Relaxed crystal structures

CaLaNi2 (Amm2), relaxed in r2SCAN:
{"group": "Amm2", "cell": {"a": 4.117, "b": 4.014, "c": 10.804}, "sites": [["Ca", "2a", 0, 0, 0], ["La", "2b", 0.5, 0, 0.2775], ["Ni", "2a", 0, 0, 0.7031], ["Ni", "2b", 0.5, 0, 0.5854]]}

Ca3Ni4As4 (Immm), relaxed in r2SCAN:
{"group": "Immm", "cell": {"a": 13.33, "b": 6.621, "c": 4.139}, "sites": [["Ca", "2d", 0.5, 0, 0.5], ["Ca", "4e", 0.125, 0, 0], ["Ni", "8n", 0.3236, 0.1919, 0], ["As", "4f", 0.2218, 0.5, 0], ["As", "4h", 0, 0.1982, 0.5]]}

CaNiRuB2 (C2/c), relaxed in r2SCAN:
{"group": "C2/c", "cell": {"a": 5.843, "b": 10.04, "c": 5.381, "beta": 121.89}, "sites": [["Ca", "4e", 0, 0.8837, 0.25], ["Ni", "4e", 0, 0.4987, 0.25], ["Ru", "4e", 0, 0.2394, 0.25], ["B", "8f", 0.3482, 0.8688, 0.8993]]}

Ca3Ni4Sn4 (Immm), relaxed in r2SCAN:
{"group": "Immm", "cell": {"a": 14.097, "b": 7.061, "c": 4.454}, "sites": [["Ca", "2d", 0.5, 0, 0.5], ["Ca", "4e", 0.1282, 0, 0], ["Ni", "8n", 0.3227, 0.1817, 0], ["Sn", "4f", 0.2224, 0.5, 0], ["Sn", "4h", 0, 0.2001, 0.5]]}

CaNiRuB2 (Fdd2), relaxed in r2SCAN:
{"group": "Fdd2", "cell": {"a": 5.845, "b": 8.947, "c": 10.232}, "sites": [["Ca", "8a", 0, 0, 0], ["Ni", "8a", 0, 0, 0.3718], ["Ru", "8a", 0, 0, 0.6281], ["B", "16b", -0.0037, 0.3216, 0.0016]]}
